Relaxed crystal structures

Mo6Co7 (R-3m), relaxed in PBEsol:
{"group": "R-3m", "cell": {"a": 4.691, "c": 25.131}, "sites": [["Mo", "6c", 0, 0, 0.1656], ["Mo", "6c", 0, 0, 0.3471], ["Mo", "6c", 0, 0, 0.4506], ["Co", "3a", 0, 0, 0], ["Co", "18h", 0.167, 0.833, 0.9232]]}
